Relaxed structures from a DFT study of Sc in place of Al paired with Sc in place of Al at the 180° domain wall on (21-30) in wurtzite AlN

They can include metastable forms and reference structures, such as a clean host or a free molecule. Learned potentials proposed many of the starting structures, and made any amorphous part.

The defect with the wall at one place (Al106N108Sc2), relaxed in r2SCAN+rVV10:
216
Lattice="9.9454 0 0 0 8.2116 0 -0.0002 2.931 27.5021" pbc="T T T"
N 2.639 0.24 0.388
N 7.613 0.243 0.395
Al 4.553 0.252 0.394
Al 9.526 0.254 0.4
N 0.154 1.982 0.732
Al 2.068 1.969 0.731
N 5.124 1.982 0.727
Al 7.038 1.97 0.733
N 2.635 5.527 1.41
Al 4.555 5.529 1.418
N 7.609 5.529 1.418
Al 9.527 5.53 1.427
N 0.167 7.278 1.724
Al 2.052 7.272 1.712
N 5.138 7.278 1.72
Al 7.024 7.273 1.715
N 2.65 2.59 2.399
Al 4.539 2.588 2.393
N 7.623 2.591 2.4
Al 9.512 2.589 2.396
N 0.165 4.339 2.74
Al 2.055 4.345 2.73
N 5.136 4.339 2.736
Al 7.026 4.345 2.732
N 2.646 7.867 3.407
Al 4.541 7.869 3.412
N 7.618 7.868 3.409
Al 9.514 7.869 3.414
N 0.16 1.414 3.748
Al 2.056 1.412 3.748
N 5.132 1.413 3.746
Al 7.029 1.412 3.748
N 2.647 4.932 4.422
Al 4.541 4.93 4.425
N 7.619 4.932 4.423
Al 9.514 4.93 4.427
N 0.16 6.689 4.757
Al 2.058 6.69 4.755
N 5.132 6.689 4.755
Al 7.03 6.691 4.756
N 2.646 2.001 5.437
Al 4.544 1.999 5.437
N 7.619 2.001 5.437
Al 9.517 1.999 5.438
N 0.161 3.758 5.772
Al 2.056 3.759 5.768
N 5.133 3.758 5.77
Al 7.028 3.759 5.767
N 2.646 7.276 6.447
Al 4.543 7.277 6.445
N 7.619 7.276 6.446
Al 9.516 7.278 6.445
N 0.16 0.822 6.786
Al 2.055 0.821 6.781
N 5.132 0.822 6.785
Al 7.028 0.821 6.78
Al 4.54 4.344 7.462
Al 9.514 4.345 7.463
N 2.651 4.35 7.457
N 7.624 4.351 7.454
N 0.165 6.099 7.793
Al 2.054 6.101 7.8
N 5.137 6.099 7.794
Al 7.026 6.101 7.797
N 2.653 1.411 8.472
Al 4.538 1.416 8.479
N 7.626 1.412 8.47
Al 9.512 1.418 8.48
N 0.152 3.162 8.78
Al 2.071 3.16 8.774
N 5.121 3.161 8.78
Al 7.04 3.16 8.768
N 2.639 6.707 9.466
Al 4.553 6.719 9.462
N 7.614 6.709 9.461
Al 9.527 6.721 9.46
N 0.156 8.449 9.802
Al 2.069 8.437 9.799
N 5.125 8.447 9.802
Al 7.039 8.436 9.794
N 7.14 3.767 10.537
Al 0.256 3.776 10.55
N 2.168 3.763 10.55
Al 5.227 3.774 10.553
Al 2.74 5.491 10.896
N 4.654 5.503 10.892
Al 7.713 5.493 10.888
N 9.628 5.505 10.889
Al 0.253 9.049 11.577
N 2.172 9.047 11.574
Al 5.225 9.049 11.579
N 7.144 9.047 11.567
Al 7.731 2.581 11.848
Al 2.756 2.581 11.872
N 4.639 2.586 11.876
N 9.615 2.587 11.868
Al 0.268 6.111 12.555
N 2.159 6.112 12.566
Al 5.241 6.109 12.558
N 7.129 6.116 12.554
Al 2.753 7.867 12.898
N 4.645 7.862 12.904
Al 7.724 7.869 12.891
N 9.614 7.862 12.898
N 7.133 3.181 13.523
Al 0.271 3.181 13.554
N 2.163 3.178 13.567
Al 5.24 3.178 13.565
Al 2.752 4.932 13.916
N 4.648 4.933 13.914
Al 7.723 4.927 13.893
N 9.621 4.931 13.904
Al 0.262 8.452 14.588
N 2.156 8.451 14.594
Al 5.239 8.454 14.596
N 7.139 8.461 14.593
Al 2.747 2 14.916
N 4.636 2 14.91
Al 7.726 2.025 14.874
N 9.628 2.011 14.895
Al 0.266 5.51 15.596
N 2.159 5.515 15.609
Al 5.24 5.522 15.603
N 7.134 5.523 15.57
Al 2.748 7.275 15.941
N 4.635 7.276 15.936
Al 7.729 7.254 15.921
N 9.628 7.261 15.93
N 7.081 2.702 16.481
Al 0.287 2.596 16.582
N 2.195 2.587 16.626
Al 5.215 2.624 16.585
Al 7.722 4.383 16.944
Al 2.747 4.358 16.976
N 4.637 4.37 16.976
N 9.628 4.352 16.971
N 7.083 7.685 17.616
Al 0.288 7.847 17.614
Al 5.214 7.809 17.642
N 2.195 7.861 17.649
N 9.654 9.591 17.852
Al 2.808 9.622 17.98
N 4.752 9.626 17.987
Sc 7.597 9.621 17.964
N 2.158 4.928 18.678
Al 5.24 4.931 18.674
N 7.133 4.898 18.672
Al 0.259 4.966 18.671
Al 2.745 6.689 19.025
N 4.634 6.683 19.032
Al 7.726 6.652 19.023
N 9.629 6.727 19.011
Sc 0.236 10.206 19.714
N 2.311 10.203 19.696
Al 5.226 10.219 19.748
N 7.135 10.248 19.866
Al 2.781 3.776 20.043
N 4.669 3.781 20.051
Al 7.699 3.804 20.093
N 9.578 3.91 20.076
Al 0.257 7.242 20.748
N 2.158 7.271 20.723
Al 5.237 7.26 20.724
N 7.131 7.252 20.72
Al 2.781 9.019 21.078
N 4.67 9.018 21.088
Al 7.697 9.005 21.143
N 9.573 8.937 21.193
N 2.163 4.34 21.739
Al 0.264 4.363 21.772
Al 5.235 4.35 21.759
N 7.123 4.365 21.786
Al 2.747 6.102 22.086
N 4.641 6.105 22.09
Al 7.726 6.109 22.106
N 9.62 6.099 22.121
Al 0.26 9.599 22.814
N 2.162 9.615 22.764
Al 5.235 9.617 22.786
N 7.124 9.616 22.821
Al 2.749 3.167 23.095
N 4.643 3.168 23.101
Al 7.72 3.168 23.111
N 9.621 3.161 23.104
Al 0.264 6.692 23.799
N 2.16 6.685 23.78
Al 5.234 6.691 23.782
N 7.131 6.693 23.793
Al 2.751 8.441 24.122
N 4.642 8.443 24.131
Al 7.727 8.442 24.15
N 9.621 8.439 24.168
Al 0.263 3.752 24.804
N 2.155 3.757 24.788
Al 5.237 3.754 24.798
N 7.128 3.76 24.802
Al 2.753 5.51 25.135
N 4.642 5.509 25.13
Al 7.724 5.512 25.142
N 9.614 5.506 25.14
Al 0.271 9.04 25.845
N 2.155 9.034 25.814
Al 5.239 9.039 25.825
N 7.122 9.035 25.833
Al 2.738 10.783 26.112
N 4.655 10.785 26.121
Al 7.709 10.783 26.122
N 9.63 10.786 26.129
Al 0.252 6.128 26.807
N 2.167 6.116 26.802
Al 5.225 6.129 26.8
N 7.139 6.118 26.808
Al 2.74 7.845 27.138
Al 7.712 7.846 27.149
N 4.651 7.856 27.145
N 9.626 7.855 27.158

The defect with the wall at one place (Al106N108Sc2), relaxed in r2SCAN+rVV10:
216
Lattice="9.9454 0 0 0 8.2116 0 -0.0002 2.931 27.5021" pbc="T T T"
N 7.617 0.246 0.343
N 2.647 0.245 0.356
Al 4.558 0.256 0.362
Al 9.532 0.255 0.352
N 0.159 1.983 0.693
Al 2.073 1.973 0.7
N 5.131 1.986 0.699
Al 7.046 1.973 0.694
N 2.643 5.528 1.38
Al 4.56 5.53 1.389
N 7.614 5.527 1.372
Al 9.535 5.53 1.379
N 0.176 7.278 1.669
Al 2.059 7.274 1.676
N 5.143 7.279 1.687
Al 7.027 7.273 1.656
N 2.656 2.593 2.37
Al 4.545 2.592 2.366
N 7.629 2.596 2.361
Al 9.519 2.59 2.359
N 0.17 4.341 2.699
Al 2.061 4.348 2.703
N 5.144 4.344 2.713
Al 7.035 4.349 2.697
N 7.622 7.874 3.333
N 2.656 7.87 3.37
Al 4.548 7.872 3.379
Al 9.517 7.871 3.351
N 0.167 1.408 3.708
Al 2.064 1.411 3.719
N 5.138 1.417 3.72
Al 7.035 1.409 3.701
N 2.655 4.933 4.4
Al 4.55 4.935 4.406
N 7.622 4.94 4.397
Al 9.523 4.933 4.39
N 0.175 6.697 4.68
Al 2.063 6.696 4.715
N 5.136 6.699 4.737
Al 7.038 6.714 4.687
N 2.657 1.996 5.411
Al 4.551 1.999 5.415
N 7.623 2.002 5.38
Al 9.518 1.993 5.395
N 0.176 3.737 5.715
Al 7.035 3.738 5.729
Al 2.063 3.751 5.742
N 5.135 3.762 5.762
N 7.67 7.377 6.308
N 2.629 7.295 6.413
Al 4.517 7.294 6.423
Al 9.547 7.308 6.358
N 0.167 0.85 6.781
Al 2.061 0.842 6.777
N 5.14 0.831 6.778
Al 7.042 0.859 6.753
N 7.666 4.191 7.426
N 2.63 4.321 7.45
Al 9.545 4.298 7.409
Al 4.518 4.325 7.458
N 0.163 6.065 7.636
Al 2.072 6.094 7.753
N 4.988 6.111 7.806
Sc 7.063 6.107 7.787
N 2.664 1.419 8.47
Al 4.554 1.413 8.476
N 7.614 1.375 8.49
Al 9.518 1.45 8.478
Al 7.039 3.135 8.831
N 0.165 3.204 8.829
Al 2.059 3.171 8.827
N 5.14 3.173 8.824
N 2.546 6.687 9.514
Al 4.49 6.691 9.521
Sc 9.647 6.693 9.538
N 7.59 6.723 9.65
Al 2.084 8.505 9.86
N 5.103 8.453 9.852
Al 7.011 8.467 9.887
N 0.216 8.629 9.886
N 2.661 3.732 10.525
Al 4.551 3.744 10.526
N 7.615 3.75 10.531
Al 9.521 3.719 10.557
Al 2.083 5.478 10.917
N 5.103 5.514 10.876
Al 7.012 5.506 10.92
N 0.216 5.4 11.021
N 2.663 9.037 11.566
Al 4.551 9.038 11.561
N 7.615 9.052 11.572
Al 9.515 9.059 11.581
N 0.164 2.579 11.931
Al 2.058 2.58 11.899
N 5.139 2.587 11.892
Al 7.032 2.592 11.906
N 2.662 6.102 12.592
Al 4.551 6.102 12.585
N 7.615 6.091 12.607
Al 9.517 6.077 12.628
N 0.158 7.852 12.909
Al 2.059 7.859 12.905
N 5.142 7.862 12.908
Al 7.036 7.861 12.914
N 2.65 3.169 13.588
Al 4.546 3.17 13.585
N 7.622 3.171 13.598
Al 9.521 3.175 13.608
Al 2.058 4.924 13.937
N 5.135 4.924 13.934
Al 7.027 4.92 13.948
N 0.165 4.92 13.979
Al 4.545 8.446 14.604
Al 9.519 8.445 14.611
N 2.653 8.451 14.598
N 7.629 8.451 14.604
N 0.168 1.986 14.948
Al 2.057 1.992 14.944
N 5.139 1.99 14.936
Al 7.03 1.991 14.947
N 2.659 5.516 15.626
Al 4.542 5.521 15.63
N 7.628 5.515 15.634
Al 9.512 5.521 15.654
N 0.154 7.266 15.935
Al 2.073 7.264 15.922
N 5.126 7.267 15.927
Al 7.045 7.264 15.925
N 2.644 2.599 16.61
Al 4.557 2.611 16.606
N 7.615 2.597 16.613
Al 9.531 2.609 16.614
Al 2.071 4.328 16.949
N 0.158 4.335 16.965
N 5.13 4.339 16.951
Al 7.042 4.325 16.952
Al 0.26 7.877 17.707
N 2.173 7.866 17.699
Al 5.229 7.876 17.703
N 7.142 7.865 17.7
Al 2.745 9.595 18.039
N 4.659 9.607 18.035
Al 7.716 9.592 18.041
N 9.63 9.604 18.041
Al 0.259 4.941 18.734
N 2.178 4.941 18.722
Al 5.227 4.942 18.727
N 7.146 4.939 18.722
Al 2.76 6.685 19.022
N 4.645 6.69 19.029
Al 7.732 6.683 19.021
N 9.618 6.689 19.031
Al 0.272 10.212 19.704
N 2.162 10.214 19.707
Al 5.245 10.212 19.702
N 7.134 10.214 19.708
Al 2.758 3.757 20.039
N 4.647 3.751 20.045
Al 7.73 3.757 20.039
N 9.619 3.751 20.048
Al 0.271 7.281 20.721
N 2.166 7.28 20.716
Al 5.244 7.281 20.72
N 7.139 7.279 20.716
Al 2.756 9.036 21.056
N 4.652 9.037 21.055
Al 7.728 9.035 21.056
N 9.625 9.037 21.056
Al 0.27 4.342 21.735
N 2.166 4.344 21.731
Al 5.243 4.342 21.733
N 7.138 4.344 21.73
Al 2.754 6.103 22.064
N 4.652 6.101 22.064
Al 7.727 6.102 22.063
N 9.625 6.1 22.064
Al 0.268 9.623 22.746
N 2.166 9.624 22.746
Al 5.24 9.623 22.746
N 7.138 9.624 22.745
Al 2.757 3.171 23.076
N 4.652 3.17 23.079
Al 7.729 3.171 23.074
N 9.624 3.169 23.078
Al 0.27 6.689 23.753
N 2.166 6.688 23.755
Al 5.242 6.69 23.753
N 7.139 6.688 23.753
Al 2.758 8.444 24.09
N 4.653 8.445 24.094
Al 7.73 8.444 24.087
N 9.626 8.445 24.092
Al 0.272 3.756 24.769
N 2.162 3.762 24.765
Al 5.244 3.756 24.771
N 7.133 3.762 24.761
Al 2.759 5.514 25.108
N 4.648 5.511 25.102
Al 7.732 5.513 25.105
N 9.621 5.51 25.101
Al 0.275 9.04 25.786
N 2.16 9.036 25.781
Al 5.246 9.041 25.789
N 7.131 9.035 25.777
Al 2.744 10.784 26.083
N 4.663 10.786 26.091
Al 7.716 10.783 26.075
N 9.635 10.784 26.083
Al 0.261 6.131 26.768
N 2.175 6.12 26.774
Al 5.231 6.132 26.77
N 7.144 6.119 26.769
Al 2.746 7.85 27.107
Al 7.718 7.847 27.101
N 4.659 7.861 27.113
N 9.631 7.858 27.106

The defect with the wall at one place (Al106N108Sc2), relaxed in r2SCAN+rVV10:
216
Lattice="9.9454 0 0 0 8.2116 0 -0.0002 2.931 27.5021" pbc="T T T"
N 2.639 0.24 0.373
N 7.612 0.241 0.374
Al 4.552 0.251 0.379
Al 9.525 0.252 0.38
N 0.153 1.981 0.712
Al 2.066 1.969 0.714
N 5.124 1.981 0.71
Al 7.038 1.969 0.713
N 2.635 5.527 1.393
Al 4.554 5.529 1.4
N 7.608 5.528 1.393
Al 9.527 5.53 1.401
N 0.166 7.277 1.705
Al 2.051 7.271 1.696
N 5.138 7.277 1.704
Al 7.023 7.271 1.696
N 2.649 2.59 2.381
Al 4.538 2.588 2.375
N 7.622 2.591 2.378
Al 9.511 2.588 2.375
N 0.163 4.339 2.718
Al 2.053 4.345 2.712
N 5.136 4.339 2.718
Al 7.026 4.345 2.71
N 2.644 7.866 3.391
Al 4.54 7.867 3.395
N 7.617 7.867 3.39
Al 9.513 7.868 3.395
N 0.159 1.413 3.726
Al 2.055 1.411 3.729
N 5.131 1.413 3.726
Al 7.027 1.412 3.724
N 2.645 4.93 4.405
Al 4.54 4.928 4.408
N 7.618 4.931 4.402
Al 9.513 4.93 4.408
N 0.159 6.688 4.738
Al 2.056 6.689 4.739
N 5.131 6.686 4.738
Al 7.028 6.688 4.736
N 2.645 2 5.417
Al 4.542 1.999 5.415
N 7.618 2.004 5.408
Al 9.515 2.001 5.415
Al 7.027 3.76 5.749
N 0.158 3.759 5.756
Al 2.054 3.758 5.753
N 5.131 3.756 5.755
N 2.645 7.273 6.432
Al 4.542 7.273 6.429
N 7.616 7.272 6.427
Al 9.513 7.277 6.427
Al 7.026 0.82 6.742
N 0.159 0.821 6.758
Al 2.052 0.819 6.759
N 5.13 0.82 6.759
N 2.649 4.348 7.444
Al 4.54 4.34 7.449
N 7.622 4.351 7.439
Al 9.511 4.346 7.45
N 0.158 6.102 7.781
Al 2.046 6.099 7.784
N 5.137 6.095 7.78
Al 7.028 6.102 7.788
N 2.651 1.414 8.446
Al 4.53 1.417 8.448
N 7.627 1.412 8.419
Al 9.514 1.418 8.45
Al 7.04 3.152 8.749
N 0.149 3.16 8.768
Al 2.069 3.158 8.763
N 5.119 3.156 8.77
Al 4.54 6.706 9.446
N 2.628 6.695 9.454
N 7.615 6.723 9.459
Al 9.535 6.733 9.454
Al 7.009 8.457 9.734
Al 2.091 8.437 9.779
N 5.091 8.439 9.77
N 0.18 8.464 9.771
Al 0.255 3.763 10.543
N 2.163 3.75 10.548
Al 5.234 3.771 10.546
N 7.147 3.764 10.51
Al 2.736 5.48 10.884
N 4.639 5.494 10.876
Al 7.722 5.469 10.863
N 9.638 5.491 10.867
N 7.089 9.167 11.436
Al 0.283 9.065 11.539
Al 5.198 9.082 11.535
N 2.217 9.043 11.565
Al 2.755 2.591 11.889
N 4.634 2.61 11.897
Al 7.73 2.622 11.862
N 9.625 2.596 11.898
N 7.08 5.931 12.537
Al 0.293 6.092 12.53
N 2.191 6.103 12.571
Al 5.218 6.052 12.558
N 9.654 7.831 12.773
Al 2.812 7.862 12.898
N 4.746 7.861 12.91
Sc 7.605 7.863 12.877
N 7.135 3.144 13.594
Al 0.264 3.213 13.598
N 2.161 3.169 13.596
Al 5.244 3.175 13.597
Al 2.746 4.929 13.946
Al 7.727 4.896 13.944
N 9.631 4.973 13.931
N 4.635 4.926 13.951
Sc 0.237 8.446 14.637
N 2.31 8.442 14.616
Al 5.229 8.459 14.668
N 7.137 8.489 14.783
Al 2.781 2.016 14.962
N 4.67 2.021 14.97
Al 7.7 2.046 15.012
N 9.58 2.151 14.996
N 2.159 5.512 15.643
Al 5.238 5.501 15.644
N 7.132 5.495 15.641
Al 0.258 5.485 15.668
Al 2.782 7.261 15.998
N 4.671 7.259 16.007
Al 7.698 7.248 16.062
N 9.574 7.178 16.114
Al 0.265 2.605 16.693
N 2.165 2.58 16.66
Al 5.236 2.592 16.679
N 7.124 2.606 16.707
Al 2.748 4.343 17.006
N 4.642 4.347 17.01
N 9.621 4.341 17.041
Al 7.726 4.351 17.026
Al 0.263 7.841 17.733
N 2.163 7.856 17.683
Al 5.237 7.859 17.704
N 7.124 7.858 17.739
Al 2.748 9.618 18.019
N 4.644 9.62 18.022
Al 7.72 9.62 18.034
N 9.622 9.613 18.025
Al 0.264 4.933 18.72
N 2.161 4.929 18.701
Al 5.234 4.932 18.703
N 7.132 4.937 18.713
Al 2.749 6.686 19.045
N 4.641 6.686 19.049
Al 7.725 6.687 19.073
N 9.621 6.682 19.086
Al 0.262 10.206 19.721
N 2.16 10.206 19.712
Al 5.236 10.207 19.716
N 7.133 10.209 19.725
Al 2.75 3.754 20.051
N 4.646 3.754 20.052
Al 7.722 3.755 20.058
N 9.619 3.751 20.061
N 2.162 7.277 20.736
Al 5.234 7.275 20.738
Al 0.267 7.276 20.757
N 7.129 7.277 20.753
Al 2.75 9.036 21.068
N 4.646 9.035 21.068
Al 7.721 9.035 21.076
N 9.619 9.035 21.076
Al 0.263 4.34 21.75
N 2.16 4.342 21.742
Al 5.236 4.341 21.744
N 7.132 4.343 21.747
Al 2.751 6.099 22.084
N 4.645 6.098 22.084
Al 7.722 6.099 22.093
N 9.619 6.096 22.096
Al 0.262 9.623 22.765
N 2.16 9.623 22.759
Al 5.234 9.622 22.761
N 7.132 9.623 22.765
Al 2.751 3.17 23.091
N 4.646 3.169 23.093
Al 7.723 3.17 23.095
N 9.619 3.169 23.099
Al 0.264 6.687 23.779
N 2.16 6.686 23.773
Al 5.236 6.688 23.772
N 7.132 6.686 23.779
Al 2.752 8.443 24.105
N 4.647 8.445 24.109
Al 7.724 8.443 24.108
N 9.62 8.444 24.112
Al 0.265 3.755 24.791
N 2.155 3.76 24.781
Al 5.238 3.754 24.787
N 7.128 3.76 24.784
Al 2.753 5.511 25.125
N 4.642 5.509 25.12
Al 7.726 5.511 25.128
N 9.615 5.508 25.124
Al 0.268 9.04 25.806
N 2.153 9.034 25.796
Al 5.24 9.04 25.804
N 7.125 9.035 25.798
Al 2.737 10.782 26.099
N 4.656 10.783 26.107
Al 7.71 10.782 26.101
N 9.629 10.783 26.109
Al 0.253 6.13 26.789
N 2.167 6.118 26.79
Al 5.225 6.13 26.786
N 7.138 6.119 26.791
Al 2.739 7.848 27.121
Al 7.711 7.848 27.122
N 4.652 7.859 27.126
N 9.625 7.859 27.128

The defect with the wall at one place (Al106N108Sc2), relaxed in r2SCAN+rVV10:
216
Lattice="9.9454 0 0 0 8.2116 0 -0.0002 2.931 27.5021" pbc="T T T"
N 2.639 0.24 0.373
N 7.612 0.241 0.374
Al 4.552 0.252 0.378
Al 9.525 0.252 0.38
N 0.153 1.981 0.711
Al 2.066 1.969 0.713
N 5.124 1.981 0.709
Al 7.037 1.97 0.713
N 2.635 5.528 1.393
Al 4.554 5.53 1.4
N 7.608 5.529 1.393
Al 9.527 5.53 1.401
N 0.165 7.277 1.705
Al 2.05 7.271 1.696
N 5.138 7.277 1.703
Al 7.023 7.272 1.696
N 2.649 2.591 2.38
Al 4.537 2.589 2.373
N 7.622 2.592 2.377
Al 9.51 2.589 2.374
N 0.163 4.34 2.719
Al 2.053 4.346 2.712
N 5.135 4.34 2.718
Al 7.026 4.346 2.711
N 2.644 7.867 3.39
Al 4.539 7.868 3.394
N 7.617 7.867 3.39
Al 9.512 7.869 3.396
N 0.159 1.414 3.724
Al 2.054 1.412 3.727
N 5.131 1.413 3.723
Al 7.027 1.413 3.722
N 2.644 4.931 4.406
Al 4.54 4.93 4.408
N 7.617 4.932 4.404
Al 9.513 4.931 4.408
N 0.158 6.689 4.74
Al 2.055 6.69 4.739
N 5.13 6.689 4.738
Al 7.028 6.689 4.737
N 2.644 2.002 5.413
Al 4.54 2 5.41
N 7.618 2.005 5.405
Al 9.514 2.002 5.412
N 0.158 3.758 5.756
Al 2.055 3.758 5.755
N 5.131 3.755 5.755
Al 7.027 3.76 5.752
N 2.643 7.277 6.432
Al 4.542 7.275 6.429
N 7.616 7.278 6.429
Al 9.514 7.278 6.432
Al 7.026 0.827 6.742
N 0.159 0.825 6.755
Al 2.052 0.825 6.757
N 5.13 0.824 6.755
N 2.645 4.345 7.446
Al 4.543 4.344 7.444
N 7.615 4.346 7.442
Al 9.511 4.348 7.444
N 0.149 6.105 7.788
Al 2.045 6.1 7.777
N 5.134 6.1 7.778
Al 7.03 6.103 7.78
N 2.648 1.421 8.442
Al 4.531 1.414 8.442
N 7.625 1.419 8.418
Al 9.515 1.412 8.446
N 0.163 3.164 8.787
Al 2.049 3.167 8.795
N 5.136 3.162 8.797
Al 7.03 3.162 8.792
N 2.647 6.687 9.464
Al 4.525 6.691 9.465
N 7.618 6.704 9.486
Al 9.514 6.706 9.495
Al 7.008 8.461 9.726
Al 2.09 8.441 9.768
N 5.086 8.437 9.763
N 0.172 8.455 9.764
N 7.635 3.784 10.44
N 2.628 3.76 10.469
Al 4.537 3.776 10.463
Al 9.543 3.79 10.458
N 0.182 5.509 10.799
Al 2.09 5.501 10.798
N 5.092 5.51 10.791
Al 7.009 5.477 10.777
N 7.083 9.172 11.427
Al 0.281 9.07 11.528
Al 5.199 9.088 11.527
N 2.209 9.035 11.558
Al 2.731 2.568 11.922
N 4.637 2.594 11.924
Al 7.716 2.608 11.896
N 9.642 2.586 11.914
N 7.088 5.932 12.57
Al 0.285 6.098 12.57
N 2.219 6.104 12.586
Al 5.196 6.057 12.591
N 9.654 7.831 12.767
Al 2.816 7.856 12.891
N 4.742 7.865 12.905
Sc 7.61 7.854 12.863
N 7.132 3.145 13.603
Al 0.265 3.211 13.594
N 2.155 3.171 13.604
Al 5.245 3.172 13.595
Al 2.749 4.928 13.943
Al 7.731 4.895 13.949
N 9.629 4.967 13.938
N 4.632 4.917 13.957
N 2.31 8.444 14.612
Sc 0.236 8.451 14.633
Al 5.233 8.46 14.665
N 7.142 8.486 14.774
Al 2.783 2.014 14.967
N 4.672 2.019 14.974
Al 7.701 2.041 15.016
N 9.58 2.153 14.999
N 2.161 5.51 15.644
Al 5.241 5.498 15.648
N 7.134 5.491 15.646
Al 0.261 5.484 15.674
Al 2.782 7.26 15.994
N 4.673 7.258 16.004
Al 7.699 7.246 16.058
N 9.577 7.179 16.111
Al 0.266 2.604 16.695
N 2.166 2.579 16.662
Al 5.237 2.59 16.681
N 7.125 2.603 16.709
Al 2.75 4.343 17.008
N 4.643 4.345 17.012
Al 7.728 4.348 17.029
N 9.623 4.34 17.044
Al 0.264 7.84 17.731
N 2.165 7.855 17.681
Al 5.238 7.857 17.702
N 7.125 7.856 17.737
Al 2.749 9.617 18.02
N 4.645 9.618 18.023
Al 7.721 9.618 18.036
N 9.623 9.612 18.027
Al 0.265 4.933 18.723
N 2.162 4.928 18.702
Al 5.235 4.931 18.704
N 7.133 4.936 18.715
Al 2.75 6.685 19.044
N 4.643 6.685 19.049
Al 7.726 6.686 19.072
N 9.622 6.682 19.085
Al 0.263 10.205 19.722
N 2.16 10.205 19.713
Al 5.237 10.206 19.717
N 7.134 10.208 19.726
N 9.619 3.75 20.062
Al 2.751 3.753 20.052
N 4.647 3.753 20.053
Al 7.722 3.754 20.06
N 2.163 7.276 20.735
Al 5.235 7.274 20.738
Al 0.267 7.275 20.757
N 7.13 7.276 20.753
Al 2.751 9.035 21.068
N 4.647 9.034 21.069
Al 7.722 9.034 21.077
N 9.62 9.034 21.076
N 2.16 4.341 21.742
Al 5.236 4.34 21.744
N 7.133 4.343 21.748
Al 0.263 4.34 21.75
Al 2.751 6.099 22.084
N 4.646 6.097 22.084
Al 7.723 6.099 22.093
N 9.62 6.096 22.096
Al 0.263 9.622 22.766
N 2.161 9.622 22.759
Al 5.235 9.621 22.761
N 7.133 9.623 22.766
Al 2.751 3.169 23.091
N 4.646 3.168 23.094
Al 7.724 3.169 23.095
N 9.619 3.168 23.099
Al 0.264 6.687 23.778
N 2.161 6.686 23.773
Al 5.236 6.687 23.772
N 7.132 6.686 23.779
Al 2.752 8.443 24.105
N 4.647 8.444 24.11
Al 7.724 8.443 24.108
N 9.62 8.444 24.113
Al 0.265 3.754 24.791
N 2.155 3.76 24.781
Al 5.238 3.754 24.788
N 7.128 3.76 24.784
Al 2.753 5.511 25.125
N 4.642 5.509 25.119
Al 7.726 5.511 25.128
N 9.615 5.508 25.124
Al 0.268 9.04 25.806
N 2.153 9.034 25.796
Al 5.24 9.04 25.804
N 7.125 9.034 25.798
Al 2.737 10.781 26.099
N 4.656 10.783 26.107
Al 7.71 10.782 26.101
N 9.629 10.783 26.109
Al 0.253 6.131 26.789
N 2.167 6.118 26.789
Al 5.225 6.131 26.786
N 7.138 6.119 26.791
Al 2.739 7.848 27.121
Al 7.711 7.848 27.122
N 4.652 7.859 27.126
N 9.625 7.859 27.128
